Relaxed structures: amorphous Co83Y17

A learned potential made each cell by melting and quenching, and DFT then relaxed it at 0 K.

A cell of the glass, with its volume free (Co83Y17), relaxed in r2SCAN:
100
Lattice="11.1929 0 0 0 11.1929 0 0 0 11.1929" pbc="T T T"
Y 10.151 0.307 0.196
Co 2.086 6.428 0.211
Co 1.217 2.222 0.295
Co 7.537 7.153 0.445
Co 4.083 7.603 0.605
Co 4.054 5.003 0.837
Y 7.559 2.006 0.947
Co 9.136 8.782 1.087
Co 1.67 11.165 1.161
Y 3.793 2.038 1.385
Co 6.193 8.778 1.487
Co 5.779 11.158 1.572
Co 1.918 4.192 1.717
Y 10.284 3.665 1.79
Co 7.951 5.201 1.833
Co 5.966 4.068 1.907
Co 2.093 8.755 2.148
Co 5.665 6.36 2.163
Y 11.187 6.926 2.31
Co 11.125 10.007 2.3
Co 3.716 10.355 2.306
Co 2.865 6.312 2.419
Co 8.229 10.446 2.459
Co 0.812 1.629 2.634
Co 8.082 7.293 2.77
Co 4.312 8.151 2.903
Co 9.582 1.219 2.978
Co 3.973 4.458 3.232
Co 7.84 3.152 3.351
Co 6.839 0.921 3.509
Co 5.794 9.98 3.59
Co 9.619 8.768 3.696
Co 1.853 11.086 3.718
Co 5.383 2.703 3.793
Co 9.337 5.451 3.855
Co 4.34 0.61 4.004
Co 6.348 7.858 4.112
Co 2.804 2.406 4.17
Co 0.712 8.956 4.321
Co 4.41 6.407 4.434
Co 2.137 7.198 4.397
Co 10.433 10.868 4.442
Y 1.135 4.628 4.628
Y 6.831 5.141 4.808
Co 7.792 9.83 4.792
Co 9.643 3.042 4.853
Co 0.562 1.598 5.039
Co 8.482 0.962 5.055
Co 8.546 7.331 5.18
Y 3.619 9.277 5.304
Co 10.853 7.15 5.451
Co 4.183 4.12 5.571
Co 6.741 2.437 5.674
Co 6.026 0.054 5.769
Co 2.697 0.59 6.008
Co 4.545 1.931 6.133
Co 9.639 4.997 6.136
Co 0.786 10.297 6.219
Co 9.625 9.283 6.276
Co 3.252 6.337 6.356
Co 2.132 2.885 6.536
Co 10.126 0.795 6.622
Co 1.609 7.981 6.582
Y 6.464 8.252 6.928
Co 10.941 3.1 6.975
Co 8.543 2.638 7.093
Co 8.084 10.888 7.11
Co 9.149 6.888 7.434
Co 4.415 10.767 7.482
Co 1.058 1.108 7.575
Co 3.191 4.502 7.7
Co 6.422 1.363 7.806
Co 11.057 8.331 7.888
Y 0.718 5.583 8.005
Y 5.896 4.358 8.095
Co 2.203 10.152 8.088
Co 8.834 4.712 8.329
Co 10.818 10.584 8.418
Co 10.174 1.656 8.859
Y 3.631 1.826 8.87
Y 3.656 7.321 8.916
Co 6.153 10.355 8.871
Co 1.047 2.954 9.112
Co 7.401 6.494 9.081
Co 8.164 0.474 9.31
Y 8.748 8.985 9.292
Co 7.886 2.711 9.38
Co 1.333 0.49 9.899
Co 3.23 4.468 9.97
Co 10.032 3.549 10.089
Co 6.11 8.269 10.132
Co 5.947 1.165 10.32
Y 9.909 6.268 10.521
Y 0.917 8.865 10.636
Co 5.525 3.434 10.703
Co 7.64 4.628 10.708
Co 5.676 5.954 10.706
Y 4.008 10.194 10.69
Co 0.99 4.513 10.84
Co 7.226 10.288 11.173

A cell of the glass, with its volume free (Co83Y17), relaxed in r2SCAN:
100
Lattice="11.1888 0 0 0 11.1888 0 0 0 11.1888" pbc="T T T"
Co 9.785 5.852 0.135
Co 2.238 2.553 0.159
Co 11.171 4.079 0.196
Co 3.864 5.135 0.226
Co 8.805 10.037 0.411
Co 6.509 10.803 0.399
Co 2.108 9.337 0.796
Co 7.729 5.127 1.024
Co 0.204 2.041 1.318
Co 1.869 4.484 1.309
Co 10.472 8.301 1.325
Co 10.937 10.81 1.313
Co 4.27 3.175 1.491
Y 7.035 8.041 1.466
Co 4.783 9.866 1.743
Y 8.626 1.412 1.845
Co 2.013 0.134 1.968
Co 5.526 5.474 1.981
Co 4.033 7.375 1.965
Co 5.593 1.188 2.057
Co 9.46 4.106 2.18
Co 0.171 5.627 2.337
Co 9.205 6.601 2.291
Co 6.584 3.554 2.615
Co 2.496 2.187 2.654
Co 1.739 7.309 2.67
Co 0.734 9.487 2.864
Co 9.397 9.851 2.868
Co 6.918 10.582 3.02
Co 3.032 9.282 3.127
Co 3.953 0.234 3.435
Co 0.059 0.572 3.406
Co 7.576 5.584 3.503
Y 3.203 4.879 3.556
Co 10.712 7.652 3.727
Co 4.668 2.478 3.928
Co 5.301 9.077 3.948
Co 6.811 1.727 3.977
Co 5.649 6.709 4.113
Y 0.156 3.228 4.222
Co 8.336 3.502 4.317
Co 9.826 5.594 4.453
Co 3.534 7.455 4.582
Co 1.876 11.075 4.658
Co 5.878 4.43 4.819
Y 8.203 8.346 4.834
Co 1.03 6.109 4.882
Co 1.455 8.462 4.892
Co 10.818 9.87 4.899
Co 2.634 2.039 5.039
Y 8.847 0.584 5.162
Co 3.397 9.593 5.596
Y 5.356 0.319 5.863
Co 4.151 5.656 5.942
Co 0.24 0.818 6.148
Co 6.819 2.834 6.233
Co 4.367 3.236 6.27
Co 2.215 4.26 6.303
Co 10.71 7.594 6.272
Co 9.267 3.003 6.479
Co 11.15 5.132 6.69
Y 8.186 5.541 6.731
Y 5.599 8.126 6.919
Co 1.29 9.875 6.854
Co 9.97 9.977 6.985
Co 0.355 2.811 7.23
Y 2.189 7.272 7.335
Co 7.602 10.091 7.493
Co 7.54 1.123 7.602
Y 2.672 1.309 7.901
Co 3.735 9.904 7.939
Co 8.708 8.115 7.954
Co 9.717 1.571 8.331
Co 5.54 2.088 8.428
Y 5.288 4.937 8.427
Co 7.857 3.23 8.523
Co 11.103 8.593 8.5
Co 0.222 0.011 8.597
Co 10.122 4.088 8.732
Co 10.391 6.377 8.663
Co 5.689 10.862 8.714
Y 1.871 4.455 9.069
Co 9.287 10.171 9.212
Co 7.072 7.125 9.297
Co 1.962 9.668 9.359
Co 0.343 2.317 9.793
Co 8.161 5.231 9.779
Co 7.143 9.374 9.752
Co 7.769 0.747 9.897
Co 4.018 3.051 9.943
Co 9.299 7.929 10.303
Y 4.415 8.247 10.305
Co 10.055 0.71 10.61
Co 9.262 2.982 10.62
Co 11.134 9.577 10.581
Co 1.26 0.363 10.798
Y 4.007 0.388 10.889
Y 6.444 3.006 10.987
Co 5.988 6.034 10.958
Y 1.184 6.956 10.977

A cell of the glass, with its volume free (Co83Y17), relaxed in r2SCAN:
100
Lattice="11.1773 0 0 0 11.1773 0 0 0 11.1773" pbc="T T T"
Y 9.152 10.736 0.078
Co 3.122 4.563 0.277
Co 9.985 5.697 0.345
Co 5.275 5.968 0.402
Co 7.266 7.306 0.534
Co 8.835 2.068 0.685
Co 4.709 8.277 0.742
Co 2.305 8.417 0.938
Y 6.135 1.211 0.957
Co 9.502 8.179 0.983
Co 1.726 2.712 1.193
Co 10.426 3.553 1.271
Y 7.699 4.393 1.525
Co 1.022 5.029 1.52
Y 3.16 10.948 1.555
Co 0.328 7.128 1.724
Co 3.302 6.459 1.792
Co 3.967 2.581 1.866
Co 0.317 9.502 1.908
Y 11.039 1.031 2.319
Co 5.044 4.557 2.305
Y 6.841 9.444 2.269
Co 6.045 6.798 2.586
Co 8.573 6.894 2.596
Co 2.726 4.322 2.838
Co 8.102 0.973 2.898
Co 10.115 5.285 3.01
Co 4.169 8.58 3.018
Co 9.508 9.923 3.187
Co 0.549 3.521 3.28
Co 1.932 7.967 3.258
Co 6.347 2.696 3.45
Co 2.38 2.009 3.622
Co 10.591 7.974 3.623
Co 9.298 2.863 3.728
Co 1.001 5.855 3.97
Y 4.82 0.443 4.393
Co 4.274 3.304 4.381
Co 7.927 7.988 4.393
Y 4.009 6.058 4.579
Y 1.255 10.465 4.589
Co 9.662 0.512 4.719
Co 7.73 10.262 4.817
Y 7.539 4.879 4.923
Co 5.698 8.681 4.993
Co 0.356 2.016 5.071
Co 3.217 8.702 5.125
Co 7.449 1.544 5.173
Co 1.962 3.965 5.212
Co 10.613 4.287 5.237
Co 9.955 6.548 5.281
Co 1.04 7.662 5.52
Co 9.962 9.214 5.66
Co 2.978 2 6.019
Co 5.618 2.81 6.159
Co 9.293 2.442 6.299
Co 6.297 10.68 6.581
Co 1.152 5.649 6.704
Co 3.938 10.051 6.732
Co 10.966 0.461 6.752
Co 8.667 11.165 6.768
Co 3.486 4.115 7.133
Y 7.7 7.931 7.098
Co 1.552 9.237 7.09
Co 5.713 4.888 7.234
Co 9.545 5.021 7.201
Co 2.133 0.321 7.268
Co 10.614 7.271 7.338
Co 4.597 1.036 7.465
Y 3.792 7.16 7.515
Co 7.087 1.488 7.607
Co 7.803 3.64 7.635
Y 0.543 3.077 7.719
Co 5.619 9.394 8.318
Y 10.352 9.689 8.498
Co 5.563 3.06 8.672
Co 9.39 1.473 8.769
Co 1.215 7.495 8.756
Co 7.524 10.718 8.854
Co 0.72 0.591 9.045
Co 2.197 5.169 8.95
Co 10.848 5.519 9.02
Co 4.504 5.062 9.363
Co 5.568 0.703 9.542
Y 7.511 5.528 9.539
Y 3.055 9.741 9.555
Co 5.525 7.568 9.71
Y 3.031 2.166 9.835
Co 7.419 2.43 9.92
Co 9.803 7.396 9.9
Co 7.805 8.646 9.934
Co 9.559 3.631 10.049
Co 3.348 6.885 10.446
Co 0.763 4.067 10.56
Co 5.93 9.806 10.648
Co 11.037 1.896 10.653
Co 1.152 6.423 10.802
Co 0.351 8.65 10.858
Co 5.328 3.589 10.975
Co 0.937 10.844 11.157

A cell of the glass, with its volume free (Co83Y17), relaxed in r2SCAN:
100
Lattice="11.1776 0 0 0 11.1776 0 0 0 11.1776" pbc="T T T"
Co 11.159 9.68 0.211
Y 5.57 1.907 0.339
Y 7.98 4.469 0.468
Co 4.867 8.43 0.542
Co 2.216 9.326 0.611
Co 3.073 3.387 0.803
Co 10.133 2.552 0.944
Y 1.751 0.935 1.321
Co 0.719 3.943 1.348
Y 4.713 5.994 1.275
Co 7.191 7.518 1.286
Y 0.376 6.99 1.596
Co 9.965 0.068 1.738
Y 6.966 10.302 1.729
Co 9.443 8.91 1.759
Co 4.062 10.181 2.095
Co 5.04 3.727 2.158
Co 3.128 8.066 2.343
Co 9.994 4.519 2.629
Co 1.021 9.69 2.714
Y 8.135 2.048 2.97
Co 5.507 8.224 3.018
Y 2.441 4.881 3.231
Y 4.392 1.696 3.523
Co 7.853 8.178 3.463
Y 6.971 5.457 3.642
Co 9.544 6.499 3.795
Co 10.235 8.853 3.921
Co 10.592 0.018 3.997
Y 0.209 2.581 3.982
Co 1.612 7.796 4.044
Co 1.831 0.32 4.059
Co 8.447 10.405 4.32
Co 4.022 7.123 4.383
Co 9.057 3.974 4.881
Co 0.091 5.244 4.86
Co 6.53 0.54 5.005
Co 6.404 9.367 4.985
Y 3.686 9.843 5.082
Co 0.866 9.715 5.307
Co 6.893 2.902 5.381
Co 9.033 1.397 5.586
Co 11.006 7.484 5.564
Co 2.168 6.391 5.743
Co 6.213 7.208 5.745
Co 2.512 1.703 5.79
Y 4.439 4.609 5.755
Co 8.525 8.07 5.797
Co 0.326 0.843 6.093
Co 4.86 1.721 6.311
Co 1.72 3.946 6.258
Co 9.416 5.793 6.283
Co 7.221 5.146 6.416
Co 10.042 9.846 6.356
Co 7.702 10.421 6.66
Co 4.041 7.412 6.75
Co 10.729 3.391 6.901
Co 7.064 1.393 7.224
Co 0.494 5.785 7.23
Co 1.405 8.161 7.209
Co 8.503 3.343 7.259
Co 5.392 10.831 7.296
Co 6.012 3.505 7.601
Co 1.249 10.462 7.567
Co 3.317 2.965 7.699
Co 10.175 7.644 7.729
Co 3.221 0.521 7.774
Co 7.858 6.987 7.843
Co 6.055 8.675 7.755
Co 5.627 6.163 7.895
Co 3.51 9.31 7.872
Co 1.197 1.871 8.064
Y 9.664 0.775 8.256
Co 2.703 6.295 8.351
Co 8.461 9.207 8.39
Co 9.804 5.211 8.569
Co 5.117 1.649 8.73
Co 1.214 4.156 8.721
Co 7.509 4.901 8.911
Co 10.839 9.428 9.051
Co 7.329 2.521 9.326
Co 7.039 0.023 9.375
Co 0.605 6.73 9.427
Co 4.498 7.657 9.375
Co 1.881 8.8 9.5
Co 9.643 3.132 9.681
Y 4.492 4.477 9.674
Co 1.477 0.045 9.781
Co 2.956 2.02 9.868
Co 6.753 8.944 10.106
Co 6.465 6.668 10.22
Y 4.292 10.481 10.201
Y 9.201 7.394 10.433
Co 0.811 2.632 10.457
Co 10.647 0.709 10.743
Co 10.811 4.874 10.749
Co 8.846 10.27 10.667
Co 1.942 5.074 10.835
Co 2.771 7.204 10.886
Co 8.381 1.368 11.075
